Relaxed structures from a DFT study of a Ge dangling bond (backed by three Ge) near the interface of HfO2 on Ge(001)

They can include metastable forms and reference structures, such as a clean host or a free molecule. Learned potentials proposed many of the starting structures, and made any amorphous part.

A reaction's end (Ge88H5Hf37O86, charge +1), relaxed in r2SCAN under constraints:
216
Lattice="11.3521 0 0 0 11.3521 0 -0.0988 -0.4446 27.7928" pbc="T T T"
Ge 11.076 8.834 0.394
Ge 0.377 2.464 0.467
Ge 8.217 5.57 0.507
Ge 5.907 7.988 0.476
Ge 2.673 0.046 0.585
Ge 8.761 0.028 0.643
Ge 3.229 5.145 0.693
Ge 5.032 3.327 0.982
Ge 9.857 7.069 1.672
Ge 7.108 9.824 1.708
Ge 1.305 9.905 1.947
Ge 4.2 1.315 2
Ge 1.437 4.108 1.951
Ge 4.251 6.97 1.954
Ge 10.113 1.412 2.056
Ge 7.051 4.122 2.056
Ge 11.293 5.635 3.173
Ge 8.504 8.441 3.24
Ge 5.705 11.205 3.243
Ge 2.782 8.441 3.274
Ge 8.55 2.739 3.392
Ge 2.783 2.718 3.468
Ge 5.64 5.603 3.461
Ge 0.023 11.267 3.498
Ge 7.101 1.265 4.72
Ge 9.938 4.246 4.74
Ge 1.375 6.988 4.676
Ge 4.246 9.843 4.708
Ge 4.227 4.149 4.828
Ge 7.117 7.059 4.764
Ge 9.887 9.812 4.766
Ge 1.42 1.314 4.911
Ge -0.02 8.39 6.138
Ge 5.691 2.706 6.154
Ge -0.023 2.796 6.208
Ge 2.786 5.597 6.153
Ge 8.515 5.634 6.183
Ge 5.654 8.439 6.168
Ge 2.877 11.235 6.226
Ge 8.489 11.239 6.178
Ge 4.295 1.322 7.624
Ge 9.894 1.334 7.588
Ge 1.416 4.2 7.62
Ge 7.089 4.163 7.561
Ge 4.209 7.01 7.568
Ge 9.938 7.02 7.624
Ge 1.398 9.8 7.571
Ge 7.085 9.844 7.608
Ge -0.022 -0.115 8.968
Ge 5.695 -0.101 9.04
Ge 2.856 2.764 9.006
Ge 8.505 2.777 9.008
Ge -0.007 5.597 9.035
Ge 5.633 5.572 8.961
Ge 2.789 8.396 9.013
Ge 8.526 8.458 9.034
Ge 1.403 1.312 10.344
Ge 7.065 6.997 10.349
Ge 7.113 1.347 10.431
Ge 9.96 4.159 10.441
Ge 4.225 9.819 10.387
Ge 4.242 4.197 10.464
Ge 1.361 7.023 10.487
Ge 9.95 9.871 10.499
Ge 2.801 -0.093 11.754
Ge 0.03 2.675 11.823
Ge 5.687 2.747 11.841
Ge 8.527 5.649 11.765
Ge 5.623 8.369 11.768
Ge 8.576 0.016 11.893
Ge 2.737 5.563 11.884
Ge -0.004 8.451 11.985
Ge 7.047 9.896 13.075
Ge 4.158 1.352 13.171
Ge 7.288 4.073 13.162
Ge 4.187 6.964 13.243
Ge 1.321 4.136 13.312
Ge 1.481 9.918 13.337
Ge 10.045 1.339 13.423
Ge 9.891 6.984 13.364
Ge 5.887 5.625 14.306
Ge 5.501 -0.192 14.439
Ge 8.181 8.345 14.546
Ge 9.133 3.275 14.637
Ge 10.818 5.086 14.561
Ge 3.175 8.723 14.631
Ge 2.622 2.54 14.675
O 6.751 7.21 14.704
Ge 0.268 0.078 14.895
O 4.373 9.989 15.235
O 1.479 1.339 15.518
H 6.314 0.468 15.567
O 5.82 5.187 16.022
H 11.265 5.346 15.987
O 3.531 2.852 16.114
O 2.552 8.462 16.226
O 2.969 5.64 16.349
O 7.982 8.796 16.254
O 10.871 10.797 16.321
O 8.742 2.986 16.353
O 8.435 5.915 16.668
Hf 6.547 7.103 16.859
O -0.038 7.918 17.026
O 4.926 8.057 17.188
O 4.296 0.53 17.319
Hf 1.794 6.904 17.425
O 8.042 0.49 17.462
O 5.761 3.02 17.496
Hf 7.475 4.168 17.465
Hf 3.958 4.41 17.535
O 2.049 10.65 17.535
Hf 3.982 9.801 17.556
Hf 2.396 1.316 17.699
Hf 6.173 1.094 17.944
O 0.219 5.653 17.924
Hf 0.216 9.719 18.029
O 2.172 3.338 18.091
Hf 8.138 9.819 18.142
Hf 9.787 6.732 18.199
O 6.078 10.266 18.199
O 5.8 5.619 18.365
Hf 9.701 1.56 18.462
O 7.585 7.694 18.522
O 0.473 1.218 18.56
O 9.833 10.907 18.799
O 2.772 5.684 18.884
O 1.84 8.337 18.888
O 9.829 8.632 18.875
O 8.006 2.693 18.979
O 10.425 3.475 18.963
O 8.284 5.239 18.97
Hf 0.87 4.269 19.278
O 3.931 9.889 19.571
O 2.859 1.128 19.735
O 5.729 0.967 19.847
O 4.221 3.767 19.852
Hf 6.752 6.424 19.934
O 0.54 10.224 20.058
O 7.74 10.192 20.122
O 10.189 6.145 20.171
Hf 9.024 4.002 20.462
O 5.955 8.161 20.512
Hf 0.977 0.871 20.645
O 10.061 1.363 20.585
Hf 5.732 10.24 20.56
Hf 2.4 9.105 20.74
O 1.244 2.889 20.814
Hf 3.377 5.442 20.834
Hf 4.407 2.089 20.867
Hf 9.595 10.378 20.91
O 1.214 5.458 21.002
O 7.809 5.405 21.338
O 3.329 7.366 21.321
O 5.338 5.784 21.478
O 10.432 3.913 21.894
Hf 10.959 6.767 21.909
O 9.535 8.575 21.888
O 4.171 9.554 22.032
O 2.009 10.849 21.974
O 8.048 2.996 22.081
O 0.892 8.328 22.12
O 5.431 0.327 22.213
O 10.89 -0.143 22.349
O 8.368 0.133 22.354
Hf 5.15 7.763 22.393
O 3.21 1.755 22.46
O 5.327 3.134 22.477
O 3.013 4.411 22.527
Hf 0.982 3.906 22.61
Hf 9.671 1.811 22.698
O 6.744 9.226 22.726
Hf 6.753 4.482 22.786
Hf 3.649 -0.119 23.276
O 0.368 2.035 23.343
O 9.523 6.452 23.33
O 6.773 6.706 23.369
Hf 0.604 9.882 23.434
O 0.613 5.743 23.524
Hf 8.383 8.221 23.626
Hf 6.815 -0.185 23.71
Hf 3.836 3.217 23.936
O 4.601 7.495 24.329
O 2.446 9.863 24.286
O 9.634 3.436 24.429
O 10.336 9.058 24.426
O 9.336 0.99 24.6
O 5.003 10.45 24.62
O 1.844 3.705 24.653
O 7.439 4.541 24.736
O 4.944 4.722 24.702
O 6.778 1.629 24.78
O 3.088 1.408 24.899
O 7.982 9.902 24.884
Hf 9.409 5.413 25.035
O 0.311 -0.149 25.126
Hf 1.116 1.731 25.196
Hf 6.104 6.316 25.273
Hf 1.452 5.749 25.416
O 8.139 7.013 25.462
Hf 3.692 8.891 25.544
Hf 8.361 2.474 25.626
Hf 9.729 10.632 25.573
O 2.196 7.535 25.706
O 11.023 5.755 26.177
H 5.594 1.938 26.252
O 11.133 2.427 26.636
O 5.258 7.826 26.638
H 5.061 2.159 26.784
O 2.656 4.922 26.861
H 0.31 8.045 26.876
O 8.532 0.6 26.984
O 8.666 4.122 26.972
O 3.409 9.97 27.241
O 1.572 0.898 27.592
O 6.707 6.059 27.616
O 9.865 9.775 27.578

A reaction's end (Ge88H5Hf37O86, charge +1), relaxed in r2SCAN:
216
Lattice="11.3521 0 0 0 11.3521 0 -0.0988 -0.4446 27.7928" pbc="T T T"
Ge 11.044 8.848 0.4
Ge 0.357 2.516 0.519
Ge 8.181 5.554 0.523
Ge 5.883 7.986 0.509
Ge 8.722 0.047 0.647
Ge 2.677 0.105 0.602
Ge 5.14 3.267 0.696
Ge 3.339 5.04 0.684
Ge 9.829 7.073 1.669
Ge 7.084 9.838 1.72
Ge 1.303 9.92 1.921
Ge 4.214 1.409 1.962
Ge 1.478 4.148 1.964
Ge 4.232 6.93 1.964
Ge 10.077 1.432 2.058
Ge 6.965 4.14 2.055
Ge 11.295 5.656 3.164
Ge 8.49 8.454 3.244
Ge 5.671 11.249 3.219
Ge 2.779 8.447 3.257
Ge 8.512 2.784 3.372
Ge 2.786 2.716 3.464
Ge 5.66 5.631 3.48
Ge 0.019 11.287 3.481
Ge 7.088 1.286 4.705
Ge 9.928 4.264 4.724
Ge 1.368 7.009 4.671
Ge 4.235 9.867 4.69
Ge 4.227 4.165 4.814
Ge 7.102 7.087 4.779
Ge 9.885 9.829 4.754
Ge 1.414 1.339 4.9
Ge 5.683 2.723 6.148
Ge 2.784 5.61 6.14
Ge 11.326 8.408 6.134
Ge 8.482 -0.093 6.162
Ge 11.315 2.813 6.194
Ge 8.512 5.654 6.178
Ge 5.646 8.474 6.165
Ge 2.862 11.249 6.215
Ge 4.289 1.334 7.613
Ge 9.886 1.352 7.577
Ge 1.41 4.214 7.606
Ge 7.088 4.176 7.552
Ge 4.204 7.027 7.556
Ge 9.935 7.033 7.62
Ge 1.394 9.813 7.566
Ge 7.08 9.868 7.602
Ge 5.63 5.586 8.949
Ge -0.028 -0.1 8.958
Ge 5.691 -0.083 9.035
Ge 2.85 2.776 8.994
Ge 8.501 2.791 9.003
Ge -0.007 5.609 9.028
Ge 2.785 8.407 9.007
Ge 8.521 8.473 9.024
Ge 1.401 1.321 10.336
Ge 7.064 7.007 10.339
Ge 7.11 1.361 10.426
Ge 9.961 4.169 10.435
Ge 4.224 9.829 10.378
Ge 4.24 4.207 10.452
Ge 1.361 7.031 10.482
Ge 9.948 9.883 10.49
Ge 2.8 -0.085 11.747
Ge 0.031 2.681 11.819
Ge 5.685 2.759 11.836
Ge 8.526 5.658 11.757
Ge 5.622 8.377 11.759
Ge 8.574 0.027 11.885
Ge 2.739 5.569 11.879
Ge -0.004 8.461 11.973
Ge 7.046 9.904 13.065
Ge 4.159 1.357 13.168
Ge 7.291 4.078 13.156
Ge 4.191 6.969 13.236
Ge 1.325 4.138 13.309
Ge 1.484 9.921 13.329
Ge 10.047 1.342 13.42
Ge 9.894 6.993 13.352
Ge 5.892 5.629 14.301
Ge 5.502 -0.19 14.434
Ge 10.82 5.094 14.549
Ge 8.185 8.355 14.532
Ge 9.139 3.28 14.632
Ge 3.177 8.724 14.625
Ge 2.622 2.536 14.678
O 6.762 7.211 14.703
Ge 0.27 0.073 14.889
O 4.377 9.987 15.238
O 1.483 1.329 15.53
H 6.31 0.469 15.569
O 5.835 5.192 16.021
H 11.272 5.353 15.972
O 3.518 2.831 16.136
O 2.57 8.45 16.231
O 7.981 8.805 16.245
O 10.884 10.769 16.314
O 8.758 2.99 16.354
O 2.991 5.616 16.353
O 8.458 5.917 16.671
Hf 6.566 7.103 16.849
O -0.014 7.886 17.017
O 4.942 8.046 17.2
O 4.306 0.521 17.323
Hf 1.822 6.881 17.424
O 8.046 0.493 17.471
O 5.777 3.02 17.486
Hf 7.497 4.171 17.466
Hf 3.984 4.397 17.54
Hf 3.991 9.789 17.546
O 2.06 10.64 17.548
Hf 2.415 1.31 17.688
Hf 6.176 1.1 17.944
O 0.26 5.629 17.942
Hf 0.224 9.694 18.013
O 2.206 3.322 18.134
Hf 8.156 9.815 18.129
Hf 9.823 6.713 18.192
O 6.087 10.265 18.22
O 5.831 5.601 18.37
Hf 9.704 1.558 18.465
O 7.598 7.696 18.515
O 0.488 1.206 18.556
O 9.841 8.616 18.847
O 9.846 10.899 18.79
O 2.818 5.675 18.895
O 1.842 8.311 18.89
O 8.03 2.709 18.98
O 10.462 3.462 18.976
O 8.326 5.243 18.968
Hf 0.901 4.255 19.306
O 3.931 9.866 19.561
O 5.722 0.993 19.844
O 2.876 1.114 19.759
O 4.249 3.739 19.89
Hf 6.787 6.428 19.922
O 0.522 10.184 20.055
O 7.761 10.183 20.114
O 10.247 6.125 20.183
Hf 9.072 4.016 20.464
O 5.972 8.156 20.502
Hf 5.753 10.231 20.52
Hf 0.964 0.837 20.602
O 10.064 1.359 20.575
Hf 2.4 9.071 20.726
Hf 3.415 5.427 20.847
Hf 4.396 2.066 20.908
O 1.276 2.841 20.863
Hf 9.606 10.377 20.91
O 1.267 5.422 21.026
O 7.868 5.442 21.336
O 3.355 7.351 21.332
O 5.381 5.778 21.481
O 10.476 3.908 21.913
Hf 11.002 6.725 21.94
O 9.56 8.578 21.896
O 2.02 10.827 21.934
O 4.193 9.536 22.003
O 8.069 3.015 22.053
O 0.907 8.313 22.144
O 5.46 0.31 22.177
O 10.92 -0.107 22.341
O 8.385 0.136 22.339
Hf 5.194 7.756 22.392
O 5.362 3.158 22.494
O 3.257 1.722 22.617
Hf 1.036 3.862 22.645
O 3.068 4.39 22.557
Hf 9.669 1.828 22.718
O 6.761 9.226 22.723
Hf 6.8 4.514 22.765
Hf 3.692 -0.209 23.198
O 9.569 6.441 23.368
O 6.797 6.713 23.374
Hf 0.602 9.892 23.429
O 0.321 2.064 23.458
O 0.683 5.697 23.537
Hf 8.408 8.218 23.627
Hf 6.847 -0.164 23.704
Hf 3.939 3.263 23.978
O 4.634 7.539 24.329
O 2.441 9.875 24.278
O 9.55 3.416 24.433
O 10.34 9.084 24.428
O 9.25 0.98 24.598
O 4.999 10.476 24.614
O 6.685 1.654 24.727
O 1.926 3.624 24.686
O 7.393 4.563 24.735
O 4.908 4.79 24.768
O 7.973 9.892 24.881
O 0.295 -0.123 25.142
O 3.182 1.352 25.129
Hf 9.394 5.388 25.079
Hf 1.041 1.756 25.303
Hf 6.12 6.359 25.303
Hf 1.488 5.732 25.449
O 8.154 7.022 25.469
Hf 8.237 2.466 25.622
Hf 3.68 8.89 25.56
Hf 9.704 10.643 25.587
O 2.208 7.534 25.722
H 3.64 0.828 25.804
O 11.042 5.721 26.166
O 11.095 2.458 26.662
O 5.23 7.859 26.667
O 2.633 4.928 26.901
H 0.237 8.053 26.863
O 8.482 0.61 26.974
O 8.631 4.138 26.951
H 5.508 2.441 27.065
O 3.375 10.158 27.118
O 1.546 0.956 27.595
O 6.698 6.085 27.598
O 9.836 9.799 27.577

A reaction's end (Ge88H5Hf37O86, charge +1), relaxed in r2SCAN under constraints:
216
Lattice="11.3521 0 0 0 11.3521 0 -0.0988 -0.4446 27.7928" pbc="T T T"
Ge 11.077 8.816 0.394
Ge 0.374 2.461 0.469
Ge 8.212 5.563 0.497
Ge 5.903 7.986 0.475
Ge 2.665 0.038 0.592
Ge 8.765 0.009 0.644
Ge 3.204 5.139 0.701
Ge 5.004 3.315 0.971
Ge 9.852 7.056 1.67
Ge 7.104 9.816 1.71
Ge 4.244 6.963 1.947
Ge 1.3 9.891 1.949
Ge 4.187 1.306 2.012
Ge 1.427 4.096 1.967
Ge 7.046 4.102 2.032
Ge 10.112 1.4 2.055
Ge 11.284 5.628 3.178
Ge 8.5 8.43 3.236
Ge 5.702 11.199 3.244
Ge 2.78 8.432 3.274
Ge 8.544 2.727 3.384
Ge 5.629 5.583 3.445
Ge 2.772 2.704 3.479
Ge 0.019 11.256 3.498
Ge 7.097 1.259 4.719
Ge 9.929 4.237 4.738
Ge 1.37 6.982 4.675
Ge 4.243 9.835 4.707
Ge 4.221 4.14 4.829
Ge 7.111 7.042 4.753
Ge 9.882 9.803 4.765
Ge 1.411 1.302 4.917
Ge 11.329 8.384 6.138
Ge 5.688 2.7 6.153
Ge 11.321 2.789 6.207
Ge 2.783 5.592 6.152
Ge 8.509 5.626 6.18
Ge 5.651 8.428 6.16
Ge 2.874 11.226 6.227
Ge 8.486 11.233 6.176
Ge 4.292 1.317 7.623
Ge 9.889 1.328 7.588
Ge 1.412 4.194 7.616
Ge 7.085 4.158 7.56
Ge 4.206 7.005 7.566
Ge 9.933 7.014 7.621
Ge 1.395 9.793 7.571
Ge 7.082 9.836 7.602
Ge -0.023 -0.119 8.966
Ge 5.694 -0.107 9.037
Ge 2.854 2.761 9.003
Ge 8.503 2.774 9.007
Ge -0.008 5.594 9.033
Ge 5.631 5.569 8.959
Ge 2.788 8.392 9.012
Ge 8.524 8.455 9.03
Ge 1.402 1.309 10.342
Ge 7.064 6.996 10.345
Ge 7.111 1.344 10.428
Ge 9.959 4.156 10.439
Ge 4.223 9.816 10.386
Ge 4.239 4.195 10.461
Ge 1.36 7.02 10.486
Ge 9.949 9.868 10.496
Ge 2.801 -0.093 11.754
Ge 0.031 2.674 11.82
Ge 5.685 2.746 11.835
Ge 8.528 5.651 11.759
Ge 5.624 8.369 11.766
Ge 8.578 0.016 11.889
Ge 2.738 5.563 11.883
Ge -0.003 8.452 11.982
Ge 7.048 9.898 13.07
Ge 4.158 1.354 13.169
Ge 7.286 4.075 13.152
Ge 4.187 6.966 13.242
Ge 1.321 4.135 13.309
Ge 1.481 9.92 13.338
Ge 10.047 1.338 13.421
Ge 9.892 6.985 13.36
Ge 5.891 5.629 14.301
Ge 5.506 -0.186 14.435
Ge 8.185 8.35 14.541
Ge 9.13 3.278 14.624
Ge 10.816 5.086 14.554
Ge 3.18 8.729 14.629
Ge 2.625 2.544 14.675
O 6.754 7.214 14.697
Ge 0.272 0.084 14.899
O 4.376 9.997 15.231
O 1.484 1.344 15.521
H 6.319 0.473 15.564
O 5.829 5.191 16.016
H 11.265 5.342 15.981
O 3.542 2.862 16.106
O 2.561 8.468 16.226
O 7.986 8.806 16.248
O 8.736 2.994 16.337
O 2.981 5.648 16.345
O 10.876 10.805 16.327
O 8.444 5.925 16.658
Hf 6.555 7.11 16.852
O -0.026 7.924 17.02
O 4.937 8.068 17.182
O 4.306 0.54 17.324
Hf 1.805 6.91 17.422
O 8.052 0.496 17.466
O 5.767 3.027 17.497
Hf 7.481 4.175 17.457
Hf 3.968 4.416 17.53
O 2.058 10.655 17.535
Hf 3.994 9.81 17.555
Hf 2.405 1.318 17.712
O 0.231 5.655 17.911
Hf 6.184 1.104 17.952
Hf 0.225 9.725 18.031
O 2.185 3.342 18.09
Hf 8.146 9.826 18.143
Hf 9.799 6.737 18.186
O 6.086 10.276 18.201
O 5.807 5.627 18.357
Hf 9.711 1.563 18.468
O 7.59 7.705 18.515
O 0.482 1.22 18.566
O 9.84 10.911 18.81
O 2.783 5.687 18.88
O 1.846 8.34 18.887
O 9.836 8.635 18.866
O 8.017 2.702 18.97
O 10.438 3.48 18.955
O 8.293 5.249 18.957
Hf 0.883 4.278 19.273
O 3.937 9.895 19.569
O 2.868 1.133 19.747
O 5.735 0.978 19.854
O 4.231 3.769 19.863
Hf 6.76 6.436 19.925
O 0.553 10.23 20.058
O 7.745 10.199 20.124
O 10.206 6.145 20.158
Hf 9.042 4.02 20.449
O 5.959 8.17 20.507
O 10.071 1.374 20.59
Hf 5.738 10.249 20.561
Hf 0.979 0.877 20.655
Hf 2.406 9.111 20.736
O 1.252 2.897 20.811
Hf 3.387 5.447 20.834
Hf 4.412 2.095 20.884
Hf 9.596 10.384 20.918
O 1.228 5.463 20.996
O 7.831 5.431 21.325
O 3.339 7.373 21.315
O 5.351 5.788 21.469
O 10.44 3.939 21.892
Hf 10.961 6.766 21.906
O 9.536 8.577 21.887
O 8.053 3.01 22.047
O 4.177 9.564 22.03
O 2.014 10.853 21.977
O 0.895 8.328 22.111
O 5.434 0.338 22.218
O 10.895 -0.144 22.35
O 8.371 0.148 22.36
Hf 5.156 7.771 22.389
O 3.211 1.759 22.477
O 5.33 3.152 22.504
O 3.023 4.424 22.534
Hf 0.991 3.915 22.602
Hf 9.664 1.823 22.702
O 6.747 9.232 22.722
Hf 6.775 4.493 22.761
Hf 3.655 -0.117 23.278
O 0.367 2.041 23.332
O 9.524 6.451 23.331
O 6.767 6.713 23.363
Hf 0.613 9.878 23.428
O 0.627 5.756 23.513
Hf 8.381 8.22 23.625
Hf 6.815 -0.177 23.721
Hf 3.835 3.236 23.955
O 4.597 7.5 24.323
O 2.455 9.855 24.28
O 9.598 3.427 24.41
O 10.349 9.05 24.422
O 9.385 0.979 24.609
O 1.83 3.71 24.648
O 5.006 10.458 24.625
O 7.406 4.57 24.712
O 6.814 1.623 24.775
O 4.889 4.728 24.792
O 3.089 1.425 24.927
O 7.995 9.905 24.878
Hf 9.381 5.407 25.032
O 0.334 -0.16 25.128
Hf 1.104 1.734 25.188
Hf 6.092 6.315 25.27
Hf 1.438 5.749 25.413
O 8.133 7.019 25.461
Hf 3.689 8.886 25.547
Hf 8.373 2.427 25.638
Hf 9.748 10.615 25.573
O 2.199 7.529 25.722
O 11.004 5.753 26.161
H 4.605 1.873 26.63
H 5.344 2.07 26.603
O 11.126 2.418 26.636
O 5.256 7.83 26.639
O 2.591 4.898 26.881
H 0.319 8.035 26.876
O 8.54 0.584 26.987
O 8.649 4.121 26.952
O 3.407 9.979 27.238
O 1.575 0.9 27.603
O 6.704 6.061 27.615
O 9.868 9.757 27.579

A reaction's end (Ge88H5Hf37O86, charge +1), relaxed in r2SCAN:
216
Lattice="11.3521 0 0 0 11.3521 0 -0.0988 -0.4446 27.7928" pbc="T T T"
Ge 0.307 2.463 0.496
Ge 8.161 5.528 0.509
Ge 5.869 7.979 0.506
Ge 11.104 8.764 0.459
Ge 2.644 0.083 0.57
Ge 5.104 3.235 0.659
Ge 3.285 5.011 0.673
Ge 8.789 11.265 0.692
Ge 9.832 7.014 1.68
Ge 7.084 9.788 1.741
Ge 4.196 1.374 1.931
Ge 4.209 6.902 1.94
Ge 1.449 4.087 1.959
Ge 6.935 4.103 2.026
Ge 1.307 9.918 1.959
Ge 10.079 1.379 2.083
Ge 11.29 5.607 3.173
Ge 5.662 11.228 3.207
Ge 2.781 8.426 3.26
Ge 8.491 8.404 3.254
Ge 8.491 2.751 3.355
Ge 2.772 2.666 3.452
Ge 5.646 5.605 3.457
Ge 0.017 11.257 3.523
Ge 7.073 1.263 4.701
Ge 9.914 4.224 4.72
Ge 1.363 6.983 4.665
Ge 4.238 9.841 4.689
Ge 4.212 4.137 4.794
Ge 7.09 7.047 4.777
Ge 9.871 9.796 4.767
Ge 1.415 1.313 4.921
Ge 5.672 2.706 6.14
Ge 2.781 5.587 6.131
Ge 11.324 8.38 6.136
Ge 11.31 2.791 6.199
Ge 8.506 5.622 6.175
Ge 5.647 8.451 6.163
Ge 2.867 11.223 6.222
Ge 8.47 11.239 6.16
Ge 4.287 1.318 7.615
Ge 9.881 1.33 7.576
Ge 1.406 4.199 7.603
Ge 7.079 4.155 7.55
Ge 4.2 7.008 7.55
Ge 9.928 7.009 7.617
Ge 1.392 9.791 7.566
Ge 7.075 9.85 7.603
Ge 5.628 5.575 8.946
Ge -0.028 -0.116 8.955
Ge 5.69 -0.096 9.037
Ge 2.848 2.765 8.991
Ge 8.498 2.776 8.999
Ge -0.006 5.597 9.027
Ge 2.787 8.391 9.006
Ge 8.521 8.46 9.021
Ge 1.4 1.311 10.332
Ge 7.059 7.002 10.335
Ge 7.109 1.351 10.426
Ge 4.237 4.201 10.449
Ge 9.96 4.159 10.429
Ge 4.221 9.821 10.38
Ge 1.361 7.023 10.483
Ge 9.948 9.872 10.488
Ge 2.802 -0.087 11.749
Ge 8.53 5.658 11.745
Ge 0.033 2.675 11.812
Ge 5.684 2.755 11.829
Ge 5.623 8.374 11.762
Ge 8.577 0.021 11.882
Ge 2.743 5.568 11.881
Ge 0 8.459 11.974
Ge 7.292 4.08 13.139
Ge 7.047 9.905 13.066
Ge 4.162 1.36 13.169
Ge 4.189 6.974 13.245
Ge 1.327 4.135 13.302
Ge 9.896 6.991 13.345
Ge 1.488 9.922 13.333
Ge 10.05 1.34 13.414
Ge 5.904 5.636 14.291
Ge 5.508 -0.18 14.437
Ge 10.822 5.093 14.539
Ge 8.194 8.361 14.529
Ge 9.138 3.283 14.61
Ge 3.183 8.738 14.64
Ge 2.629 2.546 14.681
O 6.761 7.226 14.693
Ge 0.281 0.087 14.887
O 4.373 10.013 15.247
O 1.491 1.342 15.532
H 6.314 0.482 15.57
O 5.863 5.194 16.012
H 11.27 5.352 15.964
O 3.512 2.856 16.144
O 2.568 8.473 16.243
O 7.994 8.815 16.244
O 8.746 3.006 16.331
O 10.898 10.799 16.322
O 3.01 5.652 16.377
O 8.46 5.947 16.652
Hf 6.565 7.121 16.837
O -0.016 7.921 17.032
O 4.955 8.084 17.189
O 4.323 0.555 17.352
Hf 7.487 4.188 17.429
Hf 1.824 6.912 17.438
O 8.06 0.505 17.461
O 5.766 3.041 17.509
Hf 3.978 4.419 17.559
Hf 4.012 9.824 17.569
O 2.076 10.668 17.561
Hf 2.425 1.336 17.703
O 0.251 5.654 17.914
Hf 6.204 1.123 17.974
Hf 0.239 9.728 18.018
Hf 8.152 9.833 18.129
O 2.211 3.348 18.15
Hf 9.814 6.743 18.178
O 6.102 10.291 18.218
O 5.798 5.636 18.355
Hf 9.718 1.568 18.458
O 7.597 7.714 18.511
O 0.501 1.229 18.576
O 9.858 10.914 18.774
O 8.296 5.253 18.935
O 2.795 5.688 18.924
O 1.858 8.345 18.895
O 9.846 8.639 18.879
O 8.023 2.704 18.952
O 10.453 3.476 18.957
Hf 0.887 4.297 19.296
O 3.956 9.902 19.586
O 2.89 1.156 19.773
O 5.761 0.987 19.881
O 4.262 3.773 19.94
Hf 6.757 6.454 19.905
O 10.232 6.116 20.146
O 0.533 10.228 20.06
O 7.774 10.216 20.121
Hf 9.049 4.029 20.421
O 5.95 8.173 20.502
Hf 0.987 0.885 20.64
O 10.062 1.358 20.586
Hf 5.77 10.258 20.586
Hf 2.414 9.108 20.734
O 1.236 2.899 20.845
Hf 4.43 2.081 20.921
Hf 3.38 5.433 20.887
Hf 9.642 10.378 20.873
O 1.231 5.453 21.032
O 7.857 5.474 21.292
O 3.347 7.369 21.325
O 5.362 5.784 21.497
O 10.41 3.95 21.91
Hf 10.949 6.74 21.916
O 9.542 8.568 21.854
O 8.017 3.023 21.986
O 4.176 9.572 22.031
O 2.005 10.85 21.968
O 0.89 8.301 22.092
O 5.405 0.376 22.245
O 10.883 -0.159 22.348
O 8.348 0.178 22.391
Hf 5.154 7.795 22.389
O 3.184 1.765 22.495
O 5.298 3.189 22.629
Hf 0.945 3.901 22.635
O 2.997 4.446 22.632
Hf 9.613 1.803 22.718
Hf 6.792 4.513 22.692
O 6.734 9.3 22.661
Hf 3.632 -0.144 23.292
O 9.488 6.439 23.334
O 6.781 6.817 23.332
O 0.307 2.041 23.378
Hf 0.604 9.848 23.407
O 0.585 5.73 23.534
Hf 8.386 8.246 23.56
Hf 6.796 -0.164 23.745
Hf 3.711 3.138 23.983
O 2.455 9.788 24.232
O 4.584 7.426 24.328
O 9.448 3.408 24.411
O 10.347 8.998 24.393
O 9.494 0.92 24.644
O 4.993 10.437 24.62
O 1.778 3.671 24.705
O 7.243 4.716 24.656
O 6.918 1.603 24.85
O 7.998 9.896 24.847
O 2.998 1.36 24.909
Hf 9.3 5.38 25.037
O 0.359 -0.253 25.147
Hf 1.014 1.665 25.239
O 4.834 4.543 25.191
Hf 6.166 6.452 25.291
H 5.634 4.015 25.372
Hf 1.364 5.724 25.461
O 8.113 7.087 25.459
Hf 3.641 8.846 25.561
Hf 9.764 10.52 25.595
O 2.165 7.496 25.699
Hf 8.502 2.272 25.783
O 10.904 5.729 26.155
O 10.956 2.346 26.653
O 5.263 7.896 26.653
O 8.55 4.13 26.891
O 8.57 0.469 27.011
O 2.447 4.942 26.959
H 0.358 7.974 26.95
H 5.491 2.36 27.055
O 3.278 9.978 27.173
O 1.501 0.924 27.563
O 6.703 6.094 27.589
O 9.881 9.676 27.595
